Relaxed structures: MoAlF6

In MoAlF6, every Mo atom was replaced by Cr or W. Each began in the structure of MoAlF6, and the atoms and the lattice relaxed within its symmetry.

MoAlF6 (Fm-3m), spin-polarized, unstable to distortion according to a learned potential, relaxed in PBEsol (GPAW):
{"group": "Fm-3m", "cell": {"a": 7.699}, "sites": [["Al", "4a", 0, 0, 0], ["F", "24e", 0, 0, 0.2357], ["Mo", "4b", 0, 0, 0.5]]}

CrAlF6 (Fm-3m), spin-polarized, unstable to distortion according to a learned potential, relaxed in PBEsol (GPAW):
{"group": "Fm-3m", "cell": {"a": 7.425}, "sites": [["Al", "4a", 0, 0, 0], ["Cr", "4b", 0, 0, 0.5], ["F", "24e", 0, 0, 0.2443]]}

WAlF6 (Fm-3m), unstable to distortion according to a learned potential, relaxed in PBEsol (GPAW):
{"group": "Fm-3m", "cell": {"a": 7.697}, "sites": [["Al", "4a", 0, 0, 0], ["F", "24e", 0, 0, 0.2352], ["W", "4b", 0, 0, 0.5]]}

CrAlF6 (Fm-3m), held on the lattice of MoAlF6, spin-polarized, relaxed in r2SCAN (VASP):
{"group": "Fm-3m", "cell": {"a": 7.697}, "sites": [["Al", "4a", 0, 0, 0], ["Cr", "4b", 0, 0, 0.5], ["F", "24e", 0, 0, 0.2431]]}

CrAlF6 (Fm-3m), held on the lattice of MoAlF6, spin-polarized, relaxed in PBEsol (GPAW):
{"group": "Fm-3m", "cell": {"a": 7.699}, "sites": [["Al", "4a", 0, 0, 0], ["Cr", "4b", 0, 0, 0.5], ["F", "24e", 0, 0, 0.2444]]}
